Relaxed point defects in Na3Mo3MgCuO12 (Ia-3)

Each is one defect in a periodic cell, named by the atoms that it adds and removes. Nearby atoms may have rearranged, and its site needn't be the most stable one. Unless it was free, the lattice is the bulk crystal's, which may come from another functional.

Mo in place of one O atom (Cu4Mg4Mo13Na12O47, charge -4), loosely relaxed in r2SCAN:
80
Lattice="6.3743 6.3743 -6.3743 6.3743 6.3743 6.3743 6.3743 -6.3743 -6.3743" pbc="T T T"
O 12.226 0.582 -10.832
Mo 11.129 -0.043 -9.566
O 13.648 2.483 -9.095
O 10.096 1.241 -8.934
Mo 12.457 3.192 -7.974
O 9.033 3.729 -7.371
O 8.391 -0.425 -6.958
O 13.21 4.455 -6.941
O 7.23 -4.475 -6.755
O 11.939 1.899 -6.831
Na 16.1 4.723 -6.528
Mg 6.443 6.382 -6.361
Na 9.575 1.659 -6.281
Mg 12.764 6.355 -6.284
Mo 9.569 -1.541 -6.191
Mo 9.649 4.891 -6.166
O 7.034 1.985 -5.943
O 14.77 6.796 -5.744
O 15.396 2.843 -5.614
O 8.24 5.849 -5.619
O 10.872 -0.479 -5.541
O 10.442 3.741 -5.04
O 8.816 -2.535 -4.926
Mo 6.294 3.199 -4.855
Na 6.355 -2.998 -4.752
Na 12.953 3.282 -4.833
O 13.217 0.708 -4.498
O 6.849 -0.506 -4.436
O 12.511 5.664 -4.378
O 9.021 1.334 -3.977
O 16.418 5.118 -3.864
O 5.058 2.498 -3.784
O 9.814 7.338 -3.81
O 7.453 3.872 -3.712
O 14.18 8.868 -3.683
Cu 15.838 3.105 -3.647
Na 4.739 0.066 -3.446
Na 11.127 0.036 -3.159
Cu 9.572 3.087 -3.234
Mo 11.059 6.009 -3.242
Na 14.294 6.454 -3.159
Mo 7.885 0.221 -3.123
Na 7.943 6.26 -3.058
Cu 8.904 -2.775 -2.774
O 4.955 -2.376 -2.74
O 2.715 1.279 -2.709
O 14.171 3.782 -2.661
O 11.748 2.391 -2.574
O 10.041 4.801 -2.376
O 9.079 -0.883 -2.327
Mo 10.78 8.28 -2.292
O 12.37 7.002 -1.974
O 6.655 0.727 -1.897
O 5.769 5.654 -1.889
Na 6.113 3.116 -1.587
Na 13.28 9.816 -1.574
Mo 12.97 3.121 -1.543
O 8.847 2.389 -1.379
O 3.895 3.654 -0.91
O 8.177 6.681 -0.803
O 10.948 0.451 -0.665
O 4.409 -0.324 -0.507
O 12.319 4.398 -0.491
Mo 9.598 7.789 -0.308
Mo 9.628 1.507 -0.074
Na 9.46 4.764 -0.059
Mg 12.726 6.428 -0.06
Mg 6.374 6.368 -0.014
Na 3.227 1.681 0.386
O 12.102 10.844 0.378
O 6.949 4.412 0.485
O 5.734 1.849 0.628
O 10.811 6.667 0.552
O 10.261 2.729 1.039
Mo 6.476 3.126 1.658
O 8.972 5.135 2.44
O 5.332 3.672 2.959
Cu 9.588 3.223 3.133
Mo 7.968 6.423 3.098
O 6.944 5.806 4.443

Mo in place of one O atom (Cu4Mg4Mo13Na12O47, charge +1, atomic moments summing to 0.9 μB), loosely relaxed in r2SCAN:
80
Lattice="6.3743 6.3743 -6.3743 6.3743 6.3743 6.3743 6.3743 -6.3743 -6.3743" pbc="T T T"
O 12.22 0.595 -10.813
Mo 11.13 -0.026 -9.533
O 13.998 2.525 -9.043
O 10.029 1.204 -8.919
Mo 12.756 3.218 -7.952
O 9.158 3.688 -7.463
O 8.375 -0.422 -6.963
O 13.345 4.571 -6.994
O 7.102 -4.503 -6.76
O 12.094 1.995 -6.827
Mg 12.768 0.067 -6.377
Na 9.624 1.642 -6.409
Na 15.995 4.894 -6.415
Mo 9.591 4.957 -6.309
Mg 12.792 6.374 -6.277
Mo 9.601 -1.496 -6.238
O 15.369 2.792 -6.2
O 6.919 1.99 -5.997
O 8.134 5.859 -5.925
O 14.73 6.824 -5.583
O 10.811 -0.387 -5.533
O 8.857 -2.546 -5.037
Mo 6.159 3.191 -4.905
Na 13.344 3.18 -4.817
O 10.217 4.151 -4.849
Na 6.313 -3.273 -4.739
O 13.438 0.831 -4.59
O 12.558 5.366 -4.468
O 6.809 -0.5 -4.402
O 9.966 6.954 -4.123
O 4.946 2.442 -3.858
O 8.911 1.428 -3.845
O 7.328 3.88 -3.78
O 16.492 5.053 -3.803
O 14.026 9.084 -3.549
Mo 11.101 5.543 -3.384
Cu 3.245 -3.146 -3.163
Na 4.732 0.07 -3.225
Na 7.914 6.229 -3.211
Na 14.347 6.212 -3.151
Mo 7.865 0.175 -3.14
Na 11.094 0.311 -3.149
Cu 9.28 -2.902 -2.979
Cu 9.279 3.118 -3.002
Cu 3.332 3.189 -2.96
Mo 10.993 7.931 -2.754
O 5.154 -2.544 -2.679
O 11.768 2.529 -2.664
O 9.02 -0.984 -2.459
O 2.66 1.272 -2.501
O 14.22 3.83 -2.493
O 10.059 4.691 -2.22
O 12.234 6.631 -2.045
O 6.763 0.773 -1.877
O 5.788 5.737 -1.841
Na 6.32 3.232 -1.531
Mo 12.919 3.152 -1.499
Na 13.288 9.962 -1.465
O 8.656 2.638 -1.044
O 3.971 3.734 -0.992
O 8.24 6.58 -0.9
O 10.783 0.611 -0.682
O 4.438 -0.307 -0.589
Mo 9.618 7.72 -0.623
O 12.254 4.371 -0.385
Mg 12.638 0.031 -0.054
Mg 12.749 6.349 -0.036
Mo 9.516 1.615 0.095
Na 3.082 1.665 0.071
Na 9.588 4.748 0.098
O 11.958 10.835 0.331
O 10.786 6.829 0.393
O 5.864 1.894 0.681
O 6.779 4.54 0.797
O 10.225 2.716 1.275
Mo 6.293 3.178 1.813
O 9.107 5.211 2.527
O 4.907 3.581 3.023
Mo 7.995 6.453 3.1
O 6.796 5.801 4.277

Mo in place of one O atom (Cu4Mg4Mo13Na12O47, charge -1, atomic moments summing to 0.8 μB), loosely relaxed in r2SCAN:
80
Lattice="6.3743 6.3743 -6.3743 6.3743 6.3743 6.3743 6.3743 -6.3743 -6.3743" pbc="T T T"
O 12.178 0.599 -10.872
Mo 11.134 -0.056 -9.579
O 13.608 2.486 -9.119
O 10.034 1.173 -8.952
Cu 15.413 3.272 -8.746
Mo 12.451 3.191 -7.975
O 9.047 3.715 -7.285
O 13.202 4.454 -6.973
O 8.389 -0.487 -6.928
O 7.189 -4.485 -6.815
O 11.866 1.953 -6.819
Na 9.498 1.586 -6.453
Mg 12.727 0.061 -6.388
Na 16.143 4.827 -6.391
Mg 12.784 6.331 -6.293
Mo 9.617 -1.552 -6.173
Mo 9.564 4.997 -6.195
O 7.036 1.913 -5.982
O 15.517 2.837 -5.686
O 8.182 5.99 -5.743
O 14.774 6.78 -5.673
O 10.84 -0.421 -5.504
O 8.862 -2.571 -4.969
Mo 6.323 3.165 -4.926
Na 6.33 -3.195 -4.791
Na 13.164 3.246 -4.844
O 10.295 4.225 -4.772
O 13.295 0.82 -4.559
O 6.819 -0.596 -4.399
O 12.549 5.534 -4.417
O 9.992 7.168 -3.972
O 16.501 5.041 -3.878
O 8.965 1.312 -3.775
O 5.124 2.475 -3.821
O 7.511 3.864 -3.831
O 14.057 8.966 -3.621
Na 4.717 0.072 -3.388
Mo 11.119 5.758 -3.286
Na 11.126 0.222 -3.167
Na 14.317 6.418 -3.183
Mo 7.884 0.054 -3.122
Na 7.956 6.456 -3.109
Cu 9.368 3.114 -3.048
O 4.879 -2.43 -2.661
O 2.719 1.326 -2.696
O 11.755 2.487 -2.653
O 14.208 3.819 -2.628
Mo 11.015 8.113 -2.493
O 8.977 -1.135 -2.392
O 10.058 4.776 -2.233
O 6.764 0.672 -1.89
O 5.822 5.718 -1.903
O 12.274 6.722 -1.934
Mo 12.965 3.145 -1.565
Na 6.211 3.158 -1.63
Na 13.283 9.976 -1.622
O 8.704 2.564 -1.159
O 3.987 3.706 -0.919
O 8.189 6.778 -0.812
O 10.839 0.542 -0.73
O 4.395 -0.311 -0.565
O 12.304 4.354 -0.446
Mo 9.641 7.817 -0.413
Mg 12.718 0.048 -0.062
Mo 9.561 1.573 0.008
Na 9.441 4.784 0.026
Mg 12.753 6.317 -0.012
Na 3.184 1.716 0.249
O 12.121 10.826 0.326
O 5.838 1.845 0.543
O 10.82 6.738 0.479
O 6.938 4.55 0.602
O 10.261 2.711 1.159
Mo 6.393 3.166 1.587
O 9.023 5.208 2.45
Cu 9.549 9.478 2.789
O 5.192 3.511 2.983
Cu 9.531 3.206 3.093
Mo 7.982 6.484 3.057
O 6.892 5.858 4.351

Mo in place of one O atom (Cu4Mg4Mo13Na12O47, charge +3, atomic moments summing to 0.9 μB), loosely relaxed in r2SCAN:
80
Lattice="6.3743 6.3743 -6.3743 6.3743 6.3743 6.3743 6.3743 -6.3743 -6.3743" pbc="T T T"
O 12.274 0.581 -10.802
Mo 11.147 -0.003 -9.534
O 11.863 3.6 -9.12
O 10.045 1.24 -8.95
O 14.433 2.308 -8.604
Mo 12.952 3.12 -7.847
O 9.283 3.668 -7.534
O 8.353 -0.42 -6.986
O 13.371 4.551 -6.938
O 7.007 -4.494 -6.837
O 12.124 1.996 -6.753
Na 9.581 1.62 -6.417
Mo 9.646 4.951 -6.372
Mg 12.647 0.018 -6.296
Mg 12.834 6.379 -6.31
Mo 9.533 -1.523 -6.233
Na 15.971 4.875 -6.229
O 6.921 2.005 -6.028
O 15.245 2.743 -5.99
O 8.181 5.848 -6.035
O 14.741 6.842 -5.605
O 10.757 -0.449 -5.492
O 8.734 -2.58 -5.057
Mo 6.168 3.198 -4.918
Na 6.275 -3.295 -4.833
O 10.223 4.198 -4.848
Na 13.185 3.146 -4.716
O 13.374 0.773 -4.523
O 12.566 5.422 -4.455
O 6.794 -0.42 -4.418
O 9.964 7.045 -4.161
O 4.954 2.461 -3.861
O 8.925 1.48 -3.842
O 7.344 3.898 -3.807
O 16.499 5.074 -3.798
O 13.98 9.043 -3.593
Mo 11.074 5.589 -3.45
Cu 3.338 -3.145 -3.176
Mo 7.866 0.22 -3.161
Na 7.906 6.134 -3.181
Na 14.377 6.237 -3.161
Cu 9.261 -2.828 -3.059
Na 4.743 0.151 -3.117
Na 11.099 0.373 -3.135
Cu 3.304 3.191 -3.001
Cu 9.35 3.175 -2.984
Mo 10.957 7.955 -2.762
O 11.665 2.692 -2.725
O 9.001 -0.968 -2.498
O 2.643 1.266 -2.497
O 14.2 3.828 -2.512
O 9.973 4.84 -2.248
O 12.146 6.711 -2.036
O 6.787 0.794 -1.88
O 5.775 5.768 -1.818
Na 6.302 3.251 -1.588
Mo 12.866 3.203 -1.534
Na 13.4 9.928 -1.473
O 8.71 2.659 -1.088
O 3.926 3.727 -0.981
O 10.794 0.613 -0.693
O 8.169 6.463 -0.698
O 4.493 -0.315 -0.636
Mo 9.394 7.715 -0.516
O 12.23 4.439 -0.423
Mg 12.641 0.01 -0.066
Na 3.002 1.655 -0.051
Mg 12.742 6.389 -0.021
Mo 9.534 1.617 0.07
Na 9.611 4.726 0.131
O 10.723 6.929 0.329
O 11.941 10.823 0.322
O 5.895 1.886 0.608
O 6.835 4.522 0.746
O 10.237 2.709 1.269
Mo 6.317 3.169 1.712
O 9.144 5.181 2.568
O 4.839 3.444 2.858
Mo 7.996 6.413 3.126
O 6.804 5.741 4.287

Na in place of one Mg atom (Cu8Mg7Mo24Na25O96, charge -1), relaxed in r2SCAN:
160
Lattice="0 0 -12.7485 0 12.7485 0 12.7485 0 0" pbc="T T T"
Mo 3.261 11.154 -12.738
Na 9.601 11.157 -12.716
O 5.704 1.947 -12.288
O 7.003 4.47 -12.28
O 0.683 8.257 -12.252
O 11.978 10.646 -12.243
O 8.246 0.507 -12.086
O 4.447 5.919 -12.127
O 10.827 6.879 -12.116
O 2.101 12.244 -11.988
O 10.221 2.65 -11.544
O 2.55 3.753 -11.51
O 8.908 9.04 -11.514
O 3.933 10.028 -11.544
Mo 6.359 3.203 -11.194
Na 12.696 3.153 -11.153
Mo 12.73 9.488 -11.152
Na 6.363 9.554 -11.134
O 0.468 5.722 -10.819
O 6.837 7.043 -10.833
O 5.871 12.123 -10.843
O 12.237 0.771 -10.65
O 3.726 1.266 -10.198
O 9.011 5.159 -10.229
O 2.652 7.602 -10.199
O 10.097 11.547 -10.232
O 7.594 2.55 -10.114
O 5.141 3.872 -10.106
O 1.208 10.239 -10.112
O 11.539 8.815 -10.025
Mo 4.79 0.01 -9.569
Cu 3.191 3.204 -9.562
Cu 9.556 3.185 -9.573
Mo 1.567 6.363 -9.561
Mo 7.927 6.39 -9.574
Na 11.113 6.39 -9.553
Cu 3.171 9.57 -9.583
Cu 9.569 9.581 -9.571
Na 1.593 12.722 -9.611
Na 7.984 12.738 -9.589
Mo 11.143 0.027 -9.491
Na 4.734 6.409 -9.536
O 1.243 2.564 -9.008
O 11.502 3.855 -9.026
O 5.128 8.892 -9.007
O 7.573 10.245 -9.038
O 2.651 5.137 -8.893
O 8.996 7.623 -8.904
O 3.712 11.516 -8.924
O 10.023 1.227 -8.821
O 5.897 0.638 -8.309
O 6.829 5.752 -8.312
O 0.486 7.001 -8.29
O 12.241 12.079 -8.255
Na 6.373 3.189 -8.021
Na 0.017 9.592 -7.997
Mo 12.74 3.202 -7.947
Mo 6.359 9.576 -7.945
O 3.86 2.658 -7.612
O 8.884 3.762 -7.614
O 2.511 9.04 -7.596
O 10.187 10.108 -7.607
O 1.928 0.479 -7.046
O 10.813 5.921 -7.032
O 4.436 6.854 -7.036
O 8.275 12.271 -7.008
O 12.096 1.932 -6.864
O 7.019 8.322 -6.851
O 0.63 4.457 -6.84
O 5.701 10.828 -6.848
Mg 6.362 0.01 -6.382
Mg 12.74 0.009 -6.379
Mo 3.183 1.575 -6.393
Na 9.553 1.645 -6.379
Na 3.176 4.75 -6.386
Mo 9.552 4.831 -6.381
Mg 6.363 6.39 -6.387
Mg 12.742 6.382 -6.375
Mo 3.179 7.947 -6.38
Na 9.521 8.022 -6.415
Na 3.19 11.129 -6.379
Mo 9.546 11.191 -6.367
O 7.012 1.939 -5.92
O 5.72 4.462 -5.928
O 12.107 8.308 -5.915
O 0.632 10.836 -5.887
O 4.448 0.491 -5.746
O 8.288 5.928 -5.744
O 1.926 6.85 -5.726
O 10.803 12.288 -5.723
O 2.528 2.658 -5.161
O 10.213 3.746 -5.154
O 3.859 9.012 -5.151
O 8.879 10.106 -5.143
Mo 6.361 3.201 -4.83
Na 12.745 3.185 -4.751
Na 6.366 9.574 -4.752
Mo 12.739 9.564 -4.806
O 0.493 0.68 -4.502
O 12.262 5.745 -4.462
O 5.901 7.029 -4.465
O 6.831 12.123 -4.458
O 9.019 1.252 -3.859
O 3.737 5.157 -3.868
O 10.089 7.608 -3.87
O 2.712 11.531 -3.937
O 7.594 3.868 -3.762
O 5.136 2.54 -3.743
O 1.229 8.911 -3.728
O 11.487 10.201 -3.745
Mo 1.592 12.732 -3.267
Na 4.739 0.008 -3.183
Mo 7.938 0.015 -3.205
Na 11.146 0.053 -3.15
Cu 3.17 3.19 -3.197
Cu 9.56 3.197 -3.186
Na 1.626 6.391 -3.201
Mo 4.808 6.389 -3.201
Na 8.006 6.384 -3.191
Mo 11.175 6.39 -3.197
Cu 3.181 9.582 -3.189
Cu 9.547 9.562 -3.204
O 1.221 3.933 -2.72
O 7.604 8.892 -2.667
O 5.15 10.218 -2.662
O 11.538 2.532 -2.649
O 8.997 11.513 -2.563
O 2.637 1.212 -2.53
O 10.092 5.157 -2.543
O 3.722 7.616 -2.543
O 0.501 11.991 -2.104
O 6.853 0.659 -1.936
O 5.905 5.74 -1.944
O 12.269 7.046 -1.942
Na 6.37 3.195 -1.643
Mo 0.017 3.268 -1.601
Na 0.027 9.612 -1.602
Mo 6.384 9.566 -1.581
O 10.185 9.022 -1.263
O 8.82 2.727 -1.23
O 3.847 3.733 -1.25
O 2.513 10.114 -1.216
O 10.648 0.514 -0.766
O 1.921 5.896 -0.656
O 4.492 12.255 -0.688
O 8.296 6.853 -0.636
O 0.754 2.103 -0.509
O 12.071 4.505 -0.503
O 5.739 8.299 -0.498
O 7.035 10.821 -0.483
Mg 6.368 0.01 -0.014
Na 12.747 0.001 -0.002
Na 3.139 1.605 -0.049
Mo 9.483 1.607 -0.027
Mo 3.191 4.812 -0.013
Na 9.566 4.77 -0.004
Mg 0 6.383 -0.007
Mg 6.37 6.384 -0.012
Na 3.166 8.003 -0.015
Mo 9.555 7.961 -0.007
